Relaxed structures: Pmmn Cu3Al(001) on Pm-3m ScAl3(111)

4 cells of Cu3Al(001) on 3 of ScAl3(111), with [2-10] along [1-21]; the film is strained by +3.6% and −2.0% in the plane and +0.0% along its normal. The learned potential PET-MAD placed the film on the substrate, for up to three pairs of terminations. DFT then relaxed up to 6 Å on each side of the interface, with the rest of the substrate held and the rest of the film rigid, and the same atoms of each slab alone.

The interface (69 Al, 72 Cu and 15 Sc atoms), relaxed in r2SCAN+rVV10:
156
Lattice="0 9.9926 0 -8.6538 -4.9963 0 0 0 38.4" pbc="T T F"
Al -7.195 -4.149 7.617
Al -5.771 -1.688 7.618
Al -7.231 0.847 7.619
Al -4.311 0.848 7.617
Al -1.462 0.847 7.619
Al -2.887 3.308 7.618
Al -4.347 5.843 7.619
Al -1.426 5.844 7.617
Al -0.002 8.304 7.618
Sc -2.889 -1.661 7.704
Sc -5.774 3.335 7.704
Sc -0.005 3.335 7.704
Al -7.203 -2.502 10.02
Al -4.34 -2.502 10.019
Al -2.888 0.013 10.018
Al -7.224 2.494 10.019
Al -4.318 2.494 10.02
Al -1.455 2.494 10.019
Al -5.772 5.01 10.018
Al -0.003 5.01 10.018
Al -1.434 7.49 10.02
Sc -5.772 0.001 10.082
Sc -0.003 0.001 10.082
Sc -2.888 4.997 10.082
Sc -5.769 -3.331 12.399
Al -7.212 -0.833 12.399
Al -4.327 -0.833 12.399
Al -1.442 -0.833 12.399
Al -5.769 1.665 12.399
Sc -2.885 1.665 12.399
Al 0 1.665 12.399
Al -7.212 4.164 12.399
Al -4.327 4.164 12.399
Al -1.442 4.164 12.399
Al -2.885 6.662 12.399
Sc 0 6.662 12.399
Al -5.788 -1.656 14.726
Al -4.297 0.827 14.73
Al -7.218 0.858 14.718
Al -2.872 3.313 14.716
Al -4.359 5.829 14.732
Al -1.427 5.864 14.739
Al -7.222 -4.168 14.778
Al -1.418 0.823 14.767
Sc -5.731 3.313 14.794
Al -8.647 3.362 14.753
Sc -0.009 3.375 14.801
Sc -2.902 8.306 14.784
Sc -2.884 4.985 16.937
Sc -5.804 0.042 16.975
Al -7.252 2.469 17.031
Al -7.178 -2.536 17.108
Al -2.894 -0.035 17.102
Al -1.464 2.475 17.116
Al -4.371 -2.437 17.244
Sc -8.649 4.969 17.187
Al -5.762 5.052 17.179
Al -1.495 7.496 17.168
Al -4.337 2.541 17.464
Al -0.036 4.975 17.457
Cu -8.586 -2.707 19.147
Cu -2.072 1.075 19.116
Cu -8.575 2.333 19.09
Cu -6.452 3.591 19.122
Cu -6.389 -1.439 19.165
Cu -4.247 -0.214 19.165
Cu -4.264 4.782 19.182
Cu -2.06 6.078 19.184
Cu -6.449 6.052 19.637
Cu -2.041 8.597 19.672
Al -6.42 1.078 19.824
Al -2.096 3.583 19.755
Cu -8.555 -0.204 19.931
Cu -4.272 2.295 19.932
Al -8.575 4.813 20.036
Al -4.212 7.284 19.953
Al -3.146 0.421 21.346
Cu -3.15 5.405 21.346
Al -7.492 -2.088 21.353
Cu -5.345 -0.792 21.36
Cu -1.033 1.727 21.365
Cu -7.482 2.903 21.364
Al -5.363 4.194 21.358
Al -0.995 6.714 21.357
Cu -7.491 0.427 22.122
Cu -5.331 1.68 22.131
Cu -3.175 2.948 22.101
Cu -1.013 4.194 22.109
Cu -7.482 5.442 22.138
Cu -5.338 6.674 22.079
Cu -3.152 7.935 22.095
Cu -1.019 9.178 22.145
Cu -4.253 -0.196 23.55
Cu -4.248 4.817 23.547
Cu -8.587 -2.685 23.553
Cu -6.407 -1.44 23.55
Cu -2.096 1.076 23.556
Cu -8.57 2.309 23.559
Cu -6.417 3.555 23.563
Cu -2.091 6.056 23.552
Cu -8.58 -0.187 24.329
Al -6.415 1.061 24.343
Cu -4.253 2.312 24.329
Al -2.088 3.559 24.343
Al -8.579 4.808 24.343
Cu -6.416 6.059 24.329
Al -4.252 7.306 24.343
Cu -2.09 8.557 24.329
Al -7.497 -2.062 25.768
Cu -5.334 -0.812 25.78
Al -3.17 0.437 25.768
Cu -1.007 1.686 25.78
Cu -7.498 2.935 25.78
Al -5.334 4.184 25.768
Cu -3.171 5.433 25.78
Al -1.007 6.682 25.768
Cu -7.499 0.435 26.53
Cu -5.33 1.687 26.53
Cu -3.172 2.934 26.53
Cu -1.004 4.186 26.53
Cu -7.494 5.435 26.53
Cu -5.336 6.681 26.53
Cu -3.167 7.933 26.53
Cu -1.009 9.179 26.53
Cu -8.571 -2.682 28.001
Cu -6.421 -1.441 28
Cu -4.244 -0.184 28.001
Cu -2.094 1.057 28
Cu -8.584 2.306 28
Cu -6.407 3.563 28.001
Cu -4.257 4.804 28
Cu -2.08 6.062 28.001
Cu -8.577 -0.189 28.692
Al -6.414 1.06 28.707
Cu -4.25 2.309 28.692
Al -2.087 3.559 28.707
Al -8.578 4.808 28.707
Cu -6.413 6.056 28.692
Al -4.251 7.306 28.707
Cu -2.087 8.554 28.692
Al -7.494 -2.063 30.35
Cu -5.331 -0.815 30.252
Al -3.167 0.435 30.35
Cu -1.004 1.683 30.252
Cu -7.494 2.932 30.252
Al -5.33 4.182 30.35
Cu -3.167 5.43 30.252
Al -1.004 6.68 30.35
Cu -7.489 0.438 30.846
Cu -5.335 1.68 30.845
Cu -3.162 2.936 30.846
Cu -1.008 4.178 30.845
Cu -7.498 5.428 30.845
Cu -5.325 6.683 30.846
Cu -3.172 7.926 30.845
Cu -0.998 9.182 30.846

The strained slab of Pmmn Cu3Al(001) alone (24 Al and 72 Cu atoms), relaxed in r2SCAN+rVV10:
96
Lattice="0 9.9926 0 -8.6538 -4.9963 0 0 0 25.6" pbc="T T F"
Cu -8.562 -2.663 6.991
Cu -6.424 -1.426 6.99
Cu -4.235 -0.165 6.991
Cu -2.097 1.072 6.99
Cu -8.587 2.322 6.99
Cu -6.398 3.582 6.991
Cu -4.26 4.82 6.99
Cu -2.071 6.08 6.991
Al -6.411 1.078 7.536
Al -2.084 3.577 7.536
Al -8.575 4.826 7.536
Al -4.248 7.324 7.536
Cu -8.575 -0.171 7.582
Cu -4.248 2.328 7.582
Cu -6.411 6.075 7.582
Cu -2.084 8.573 7.582
Al -7.493 -2.043 9.126
Cu -5.33 -0.794 9.143
Al -3.166 0.455 9.126
Cu -1.003 1.704 9.143
Cu -7.493 2.953 9.143
Al -5.33 4.202 9.126
Cu -3.166 5.451 9.143
Al -1.003 6.7 9.126
Cu -7.493 0.454 9.852
Cu -5.33 1.705 9.852
Cu -3.166 2.952 9.852
Cu -1.003 4.203 9.852
Cu -7.493 5.452 9.852
Cu -5.33 6.699 9.852
Cu -3.166 7.951 9.852
Cu -1.003 9.197 9.852
Cu -8.578 -2.67 11.311
Cu -6.409 -1.415 11.311
Cu -4.251 -0.172 11.311
Cu -2.082 1.083 11.311
Cu -8.573 2.332 11.311
Cu -6.415 3.575 11.311
Cu -4.246 4.831 11.311
Cu -2.088 6.073 11.311
Cu -8.576 -0.168 12.073
Al -6.412 1.079 12.087
Cu -4.249 2.33 12.073
Al -2.085 3.578 12.087
Al -8.575 4.827 12.087
Cu -6.413 6.077 12.073
Al -4.248 7.325 12.087
Cu -2.086 8.575 12.073
Al -7.494 -2.043 13.512
Cu -5.331 -0.793 13.525
Al -3.167 0.455 13.512
Cu -1.004 1.705 13.525
Cu -7.494 2.954 13.525
Al -5.33 4.202 13.512
Cu -3.167 5.452 13.525
Al -1.003 6.7 13.512
Cu -7.496 0.454 14.274
Cu -5.327 1.706 14.274
Cu -3.169 2.952 14.274
Cu -1 4.204 14.274
Cu -7.49 5.453 14.274
Cu -5.332 6.699 14.274
Cu -3.163 7.951 14.274
Cu -1.005 9.197 14.274
Cu -8.567 -2.663 15.745
Cu -6.417 -1.423 15.744
Cu -4.24 -0.165 15.745
Cu -2.09 1.075 15.744
Cu -8.581 2.324 15.744
Cu -6.404 3.582 15.745
Cu -4.254 4.822 15.744
Cu -2.077 6.08 15.745
Cu -8.573 -0.171 16.437
Cu -4.247 2.328 16.437
Cu -6.41 6.075 16.437
Cu -2.083 8.573 16.437
Al -6.411 1.079 16.451
Al -2.084 3.577 16.451
Al -8.574 4.826 16.451
Al -4.247 7.324 16.451
Cu -5.327 -0.797 17.996
Cu -1 1.702 17.996
Cu -7.491 2.951 17.996
Cu -3.164 5.449 17.996
Al -7.49 -2.045 18.094
Al -3.163 0.453 18.094
Al -5.327 4.2 18.094
Al -1 6.699 18.094
Cu -7.485 0.457 18.59
Cu -5.332 1.699 18.589
Cu -3.158 2.955 18.59
Cu -1.005 4.197 18.589
Cu -7.495 5.446 18.589
Cu -5.322 6.702 18.59
Cu -3.168 7.944 18.589
Cu -0.995 9.2 18.59

The interface (69 Al, 72 Cu and 15 Sc atoms), relaxed in r2SCAN+rVV10:
156
Lattice="0 9.9926 0 -8.6538 -4.9963 0 0 0 38.4" pbc="T T F"
Al -7.195 -4.149 7.579
Al -5.771 -1.688 7.58
Al -7.231 0.847 7.581
Al -4.311 0.848 7.579
Al -1.462 0.847 7.581
Al -2.887 3.308 7.58
Al -4.347 5.843 7.581
Al -1.426 5.844 7.579
Al -0.002 8.304 7.58
Sc -2.889 -1.661 7.666
Sc -5.774 3.335 7.666
Sc -0.005 3.335 7.666
Al -7.203 -2.502 9.982
Al -4.34 -2.502 9.981
Sc -5.772 0.001 10.044
Al -2.888 0.013 9.98
Sc -0.003 0.001 10.044
Al -7.224 2.494 9.981
Al -4.318 2.494 9.982
Al -1.455 2.494 9.981
Al -5.772 5.01 9.98
Sc -2.888 4.997 10.044
Al -0.003 5.01 9.98
Al -1.434 7.49 9.982
Sc -5.769 -3.331 12.361
Al -7.212 -0.833 12.361
Al -4.327 -0.833 12.361
Al -1.442 -0.833 12.361
Al -5.769 1.665 12.361
Sc -2.885 1.665 12.361
Al 0 1.665 12.361
Al -7.212 4.164 12.361
Al -4.327 4.164 12.361
Al -1.442 4.164 12.361
Al -2.885 6.662 12.361
Sc 0 6.662 12.361
Al -7.233 -4.176 14.732
Al -5.792 -1.668 14.676
Al -4.294 0.825 14.681
Al -1.412 0.821 14.731
Al -7.229 0.857 14.682
Al -2.874 3.312 14.679
Al -8.651 3.374 14.721
Al -4.355 5.818 14.688
Al -1.433 5.862 14.678
Sc -5.736 3.299 14.776
Sc -0.008 3.375 14.776
Sc -2.926 8.3 14.764
Sc -5.775 0.034 16.902
Sc -2.86 4.981 16.896
Al -7.122 -2.513 17.066
Al -2.882 -0.031 17.06
Al -7.248 2.447 17.06
Al -1.506 2.502 17.067
Al -5.742 5.075 17.069
Al -1.462 7.507 17.057
Sc -8.637 5.002 17.226
Al -4.311 -2.483 17.42
Al -8.63 -0.053 17.472
Al -4.336 2.541 17.459
Cu -6.534 -1.271 19.141
Cu -2.169 1.204 19.078
Cu -4.366 4.954 19.138
Cu -0.035 7.499 19.079
Al -4.346 -0.035 19.299
Al -0.006 2.406 19.291
Al -6.574 3.78 19.29
Al -2.205 6.248 19.292
Cu -6.542 1.235 19.602
Cu -2.197 3.702 19.592
Cu -6.522 6.222 19.69
Cu -2.143 8.75 19.714
Cu -4.38 2.484 19.937
Cu -0.036 4.948 19.944
Cu -4.357 7.469 19.939
Cu -0.035 9.971 20.01
Cu -7.582 -1.918 21.378
Cu -5.483 -0.634 21.372
Cu -3.243 0.604 21.351
Cu -1.155 1.867 21.372
Cu -7.611 3.043 21.368
Cu -5.446 4.372 21.374
Cu -3.277 5.541 21.366
Cu -1.095 6.864 21.354
Al -7.607 0.592 22.107
Cu -5.457 1.828 22.076
Al -3.282 3.094 22.107
Cu -1.133 4.332 22.076
Cu -7.588 5.603 22.102
Al -5.444 6.84 22.1
Cu -3.261 8.097 22.05
Al -1.115 9.338 22.142
Cu -6.523 -1.279 23.584
Al -4.354 -0.03 23.551
Cu -2.206 1.224 23.581
Al -0.04 2.467 23.558
Al -6.528 3.711 23.558
Cu -4.362 4.963 23.579
Al -2.194 6.213 23.551
Cu -0.033 7.454 23.577
Cu -6.523 1.219 24.343
Cu -4.363 2.463 24.343
Cu -2.196 3.717 24.343
Cu -0.036 4.961 24.343
Cu -6.527 6.21 24.343
Cu -4.359 7.465 24.343
Cu -2.2 8.708 24.343
Cu -0.032 9.963 24.343
Cu -7.605 -1.903 25.766
Cu -5.445 -0.66 25.766
Cu -3.278 0.595 25.766
Cu -1.118 1.838 25.766
Cu -7.609 3.087 25.766
Cu -5.442 4.342 25.766
Cu -3.282 5.585 25.766
Cu -1.115 6.84 25.766
Al -7.607 0.592 26.52
Cu -5.443 1.84 26.519
Al -3.28 3.09 26.52
Cu -1.116 4.338 26.519
Cu -7.606 5.587 26.519
Al -5.443 6.837 26.52
Cu -3.28 8.085 26.519
Al -1.116 9.335 26.52
Cu -6.524 -1.282 28.011
Al -4.361 -0.033 27.989
Cu -2.197 1.216 28.011
Al -0.034 2.465 27.989
Al -6.524 3.714 27.989
Cu -4.361 4.963 28.011
Al -2.197 6.212 27.989
Cu -0.034 7.461 28.011
Cu -6.522 1.215 28.704
Cu -4.361 2.463 28.704
Cu -2.195 3.713 28.704
Cu -0.034 4.962 28.704
Cu -6.524 6.211 28.704
Cu -4.359 7.46 28.704
Cu -2.197 8.709 28.704
Cu -0.032 9.959 28.704
Cu -7.605 -1.912 30.25
Cu -3.278 0.586 30.25
Cu -5.441 4.333 30.25
Cu -1.114 6.832 30.25
Cu -5.435 -0.661 30.25
Cu -1.108 1.837 30.25
Cu -7.599 3.086 30.25
Cu -3.272 5.584 30.25
Cu -5.438 1.835 30.846
Cu -1.111 4.333 30.846
Cu -7.601 5.582 30.846
Cu -3.274 8.08 30.846
Al -7.602 0.587 30.897
Al -3.276 3.085 30.897
Al -5.439 6.832 30.897
Al -1.112 9.33 30.897

The strained slab of Pmmn Cu3Al(001) alone (24 Al and 72 Cu atoms), relaxed in r2SCAN+rVV10:
96
Lattice="0 9.9926 0 -8.6538 -4.9963 0 0 0 25.6" pbc="T T F"
Cu -6.522 -1.281 7.008
Al -4.359 -0.032 6.959
Cu -2.195 1.217 7.008
Al -0.032 2.467 6.959
Al -6.522 3.716 6.959
Cu -4.358 4.964 7.008
Al -2.195 6.214 6.959
Cu -0.031 7.462 7.008
Cu -6.519 1.219 7.595
Cu -4.362 2.466 7.595
Cu -2.192 3.717 7.595
Cu -0.035 4.964 7.595
Cu -6.525 6.213 7.595
Cu -4.356 7.465 7.595
Cu -2.198 8.711 7.595
Cu -0.029 9.963 7.595
Cu -7.604 -1.901 9.136
Cu -5.443 -0.656 9.136
Cu -3.277 0.597 9.136
Cu -1.116 1.843 9.136
Cu -7.606 3.092 9.136
Cu -5.441 4.344 9.136
Cu -3.28 5.59 9.136
Cu -1.114 6.842 9.136
Cu -5.442 1.845 9.834
Cu -1.115 4.343 9.834
Cu -7.606 5.592 9.834
Cu -3.279 8.09 9.834
Al -7.605 0.595 9.855
Al -3.278 3.094 9.855
Al -5.442 6.841 9.855
Al -1.115 9.339 9.855
Cu -6.524 -1.278 11.324
Al -4.361 -0.028 11.322
Cu -2.197 1.22 11.324
Al -0.034 2.47 11.322
Al -6.524 3.719 11.322
Cu -4.361 4.968 11.324
Al -2.197 6.217 11.322
Cu -0.034 7.466 11.324
Cu -6.522 1.224 12.089
Cu -4.363 2.467 12.088
Cu -2.195 3.722 12.089
Cu -0.036 4.965 12.088
Cu -6.526 6.214 12.088
Cu -4.359 7.469 12.089
Cu -2.2 8.713 12.088
Cu -0.032 9.967 12.089
Cu -7.605 -1.899 13.511
Cu -5.445 -0.656 13.511
Cu -3.278 0.599 13.511
Cu -1.118 1.842 13.511
Cu -7.608 3.091 13.511
Cu -5.441 4.346 13.511
Cu -3.281 5.589 13.511
Cu -1.114 6.844 13.511
Al -7.606 0.596 14.265
Cu -5.443 1.844 14.264
Al -3.279 3.094 14.265
Cu -1.116 4.342 14.264
Cu -7.606 5.591 14.264
Al -5.443 6.841 14.265
Cu -3.279 8.09 14.264
Al -1.116 9.34 14.265
Al -4.36 -0.029 15.734
Al -0.033 2.469 15.734
Al -6.524 3.718 15.734
Al -2.197 6.216 15.734
Cu -6.524 -1.278 15.757
Cu -2.197 1.22 15.757
Cu -4.361 4.967 15.757
Cu -0.034 7.465 15.757
Cu -6.522 1.219 16.45
Cu -4.36 2.468 16.45
Cu -2.195 3.717 16.45
Cu -0.034 4.966 16.45
Cu -6.524 6.215 16.45
Cu -4.358 7.465 16.45
Cu -2.197 8.713 16.45
Cu -0.031 9.963 16.45
Cu -7.604 -1.908 17.995
Cu -5.435 -0.657 17.995
Cu -3.277 0.59 17.995
Cu -1.108 1.841 17.995
Cu -7.598 3.09 17.995
Cu -5.441 4.337 17.995
Cu -3.271 5.589 17.995
Cu -1.114 6.836 17.995
Al -7.602 0.591 18.642
Cu -5.437 1.839 18.591
Al -3.275 3.089 18.642
Cu -1.11 4.337 18.591
Cu -7.601 5.586 18.591
Al -5.439 6.836 18.642
Cu -3.274 8.084 18.591
Al -1.112 9.335 18.642
